Relaxed structures: F-43m ScPtSb(110) on I41/amd HfSiO4(101)

2 cells of ScPtSb(110) on 2 of HfSiO4(101), with [001] along [010]; the film is strained by +3.5% and −1.1% in the plane and −1.0% along its normal. The learned potential PET-MAD placed the film on the substrate, for up to three pairs of terminations. DFT then relaxed up to 6 Å on each side of the interface, with the rest of the substrate held and the rest of the film rigid, and the same atoms of each slab alone.

The interface (20 Hf, 80 O, 20 Pt, 20 Sb, 20 Sc and 20 Si atoms), relaxed in r2SCAN+rVV10:
180
Lattice="-3.8999 5.2712 0 -7.1246 -5.2712 0 0 0 57.6" pbc="T T F"
O -7.156 -3.673 7.297
O -9.506 -0.499 7.296
O -3.993 -0.499 7.296
O -5.543 1.598 7.297
Hf -8.136 -1.942 7.466
Hf -2.623 -1.941 7.466
O -8.148 2.126 7.756
O -2.636 2.126 7.756
Si -10.746 0.205 8.037
Si -5.234 0.205 8.037
O -6.575 -0.786 8.114
O -1.063 -0.786 8.114
Si -4.17 -3.084 9.334
Si -2.558 2.187 9.334
O -8.348 -2.097 9.48
O -2.836 -2.097 9.48
O -6.721 -4.971 9.716
O -5.108 0.3 9.716
O -5.437 -2.504 10.144
O -7.887 0.805 10.144
O -2.375 0.805 10.144
O -3.824 2.768 10.144
Hf -6.819 -0.966 10.431
Hf -1.307 -0.966 10.431
Hf -5.735 -4.242 11.505
Hf -4.123 1.03 11.505
O -7.164 -2.734 11.854
O -8.611 -0.78 11.854
O -3.099 -0.78 11.854
O -5.552 2.537 11.854
O -5.858 -0.256 12.118
O -0.346 -0.256 12.118
O -4.267 -3.157 12.608
Si -8.475 -2.192 12.628
Si -2.963 -2.192 12.628
O -2.654 2.115 12.608
Si -5.719 -0.153 13.73
Si -0.207 -0.153 13.73
O -6.027 -4.459 13.75
O -4.415 0.812 13.75
O -8.336 -2.089 14.241
O -2.823 -2.089 14.241
O -5.58 -1.559 14.527
O -7.023 0.392 14.527
O -1.51 0.392 14.527
O -3.967 3.712 14.527
Hf -4.575 -3.385 14.833
Hf -2.963 1.886 14.833
Hf -7.331 -1.346 15.936
Hf -1.819 -1.346 15.936
O -6.327 -3.171 16.242
O -8.783 0.149 16.242
O -3.271 0.149 16.242
O -4.714 2.1 16.242
O -3.571 -2.642 16.529
O -1.958 2.629 16.529
Si -6.187 -4.578 17.039
O -5.879 -0.271 17.02
O -0.367 -0.271 17.02
Si -4.575 0.693 17.039
Si -8.944 -2.539 18.142
Si -3.431 -2.539 18.142
O -7.64 -1.574 18.162
O -2.127 -1.574 18.162
O -6.048 -4.475 18.652
O -4.436 0.796 18.652
O -4.735 -1.994 18.939
O -7.192 1.326 18.939
O -1.68 1.326 18.939
O -3.123 3.277 18.939
Hf -6.187 -0.5 19.245
Hf -0.675 -0.5 19.245
Hf -5.044 -3.732 20.348
Hf -3.431 1.54 20.348
O -6.496 -2.237 20.654
O -7.939 -0.286 20.654
O -2.427 -0.286 20.654
O -4.883 3.034 20.654
O -6.795 -5.027 20.94
O -5.183 0.244 20.94
O -3.592 -2.657 21.431
O -1.979 2.614 21.431
Si -7.8 -1.692 21.45
Si -2.288 -1.692 21.45
Si -6.656 -4.925 22.553
O -5.352 -3.96 22.573
Si -5.044 0.347 22.553
O -3.74 1.311 22.573
O -7.659 -1.587 23.057
O -6.075 3.66 23.087
O -4.897 -1.074 23.328
O -6.355 0.904 23.332
O -0.851 0.881 23.311
O -3.302 4.203 23.32
Hf -7.819 2.368 23.675
Hf -2.276 2.395 23.683
Hf -1.144 -0.837 24.695
Hf -6.673 -0.872 24.771
O -5.591 -2.67 25.073
O -8.086 0.673 25.073
O -2.569 0.67 25.071
O -4.031 2.625 25.09
O -8.358 -2.182 25.348
O -2.699 -1.931 25.744
O -5.204 0.214 25.726
O -6.821 -5.042 25.754
Si -9.394 1.194 25.883
Si -3.901 1.19 25.867
Si -8.261 -2.093 27.006
O -6.939 -1.089 26.952
Si -2.762 -2.036 27.38
O -5.349 -3.953 27.486
O -3.85 1.183 27.457
O -9.581 -1.399 27.569
O -7.984 -3.494 27.709
O -6.653 1.698 27.915
Hf -5.457 0.003 27.953
Hf -10.895 0.062 27.977
O -5.432 4.098 28.052
O -4.128 -1.561 28.159
Sc -8.452 1.814 29.372
Pt -9.739 -0.87 30.218
Sb -6.947 -1.115 30.307
Sb -3.159 1.641 30.289
Sc -5.348 4.113 30.313
Pt -5.869 1.434 30.438
Sb -10.56 0.325 32.394
Sb -7.063 2.841 32.43
Sc -8.614 -2.4 32.465
Pt -5.85 -2.402 32.476
Sc -5.002 0.217 32.494
Pt -2.256 0.21 32.519
Pt -9.597 -1.055 34.638
Sc -8.777 1.551 34.643
Sb -6.832 -1.088 34.663
Pt -6.031 1.553 34.677
Sb -3.264 1.566 34.682
Sc -5.204 4.17 34.653
Sc -8.615 -2.396 36.873
Pt -5.856 -2.397 36.872
Sb -10.563 0.238 36.873
Sc -5.052 0.24 36.873
Pt -2.294 0.239 36.872
Sb -7 2.874 36.873
Pt -9.588 -1.079 39.09
Sb -6.832 -1.079 39.09
Sc -8.784 1.558 39.091
Pt -6.025 1.557 39.09
Sb -3.269 1.556 39.09
Sc -5.221 4.193 39.091
Sc -8.615 -2.396 41.308
Pt -5.856 -2.397 41.307
Sb -10.563 0.238 41.308
Sc -5.052 0.24 41.308
Pt -2.294 0.239 41.307
Sb -7 2.874 41.308
Pt -9.588 -1.079 43.525
Sb -6.832 -1.079 43.526
Sc -8.784 1.558 43.526
Pt -6.025 1.557 43.525
Sb -3.269 1.556 43.526
Sc -5.221 4.193 43.526
Sc -8.615 -2.396 45.744
Pt -5.856 -2.397 45.743
Sb -10.563 0.238 45.743
Sc -5.052 0.24 45.744
Pt -2.294 0.239 45.743
Sb -7 2.874 45.743
Sb -6.842 -1.062 47.945
Sb -3.28 1.574 47.945
Pt -9.581 -1.089 47.964
Sc -8.764 1.536 47.973
Pt -6.019 1.547 47.964
Sc -5.202 4.172 47.973
Pt -5.819 -2.444 49.98
Pt -2.257 0.192 49.98
Sc -8.559 -2.463 50.081
Sc -4.996 0.173 50.081
Sb -10.523 0.185 50.349
Sb -6.961 2.821 50.349

The strained slab of F-43m ScPtSb(110) alone (20 Pt, 20 Sb and 20 Sc atoms), relaxed in r2SCAN+rVV10:
60
Lattice="-3.8999 5.2712 0 -7.1246 -5.2712 0 0 0 33.6" pbc="T T F"
Sb -6.671 -1.298 6.67
Sb -3.109 1.338 6.67
Sc -8.623 1.341 6.917
Sc -5.061 3.977 6.917
Pt -5.9 1.386 7.05
Pt -9.463 -1.25 7.05
Sc -8.488 -2.568 9.016
Sc -4.925 0.068 9.016
Pt -5.719 -2.584 9.064
Sb -10.473 0.115 9.062
Pt -2.157 0.051 9.064
Sb -6.91 2.751 9.062
Sb -6.725 -1.226 11.246
Sb -3.162 1.41 11.246
Pt -9.483 -1.222 11.263
Sc -8.666 1.399 11.263
Pt -5.921 1.413 11.263
Sc -5.104 4.035 11.263
Sc -8.51 -2.539 13.469
Pt -5.752 -2.54 13.468
Sb -10.458 0.095 13.469
Sc -4.948 0.097 13.469
Pt -2.19 0.096 13.468
Sb -6.896 2.731 13.469
Pt -9.483 -1.222 15.686
Sb -6.727 -1.222 15.687
Sc -8.679 1.415 15.687
Pt -5.921 1.414 15.686
Sb -3.165 1.413 15.687
Sc -5.117 4.05 15.687
Sc -8.51 -2.539 17.905
Pt -5.752 -2.54 17.904
Sb -10.458 0.095 17.904
Sc -4.948 0.097 17.905
Pt -2.19 0.096 17.904
Sb -6.896 2.731 17.904
Pt -9.483 -1.222 20.121
Sb -6.727 -1.222 20.122
Sc -8.679 1.415 20.122
Pt -5.921 1.414 20.121
Sb -3.165 1.413 20.122
Sc -5.117 4.05 20.122
Sc -8.51 -2.539 22.34
Pt -5.752 -2.54 22.339
Sb -10.458 0.095 22.34
Sc -4.948 0.097 22.34
Pt -2.19 0.096 22.339
Sb -6.896 2.731 22.34
Sb -6.738 -1.205 24.541
Sb -3.176 1.431 24.541
Pt -9.477 -1.232 24.561
Sc -8.659 1.393 24.57
Pt -5.915 1.404 24.561
Sc -5.097 4.029 24.57
Pt -5.715 -2.587 26.577
Pt -2.152 0.049 26.577
Sc -8.454 -2.606 26.678
Sc -4.892 0.03 26.678
Sb -10.419 0.042 26.945
Sb -6.857 2.678 26.945
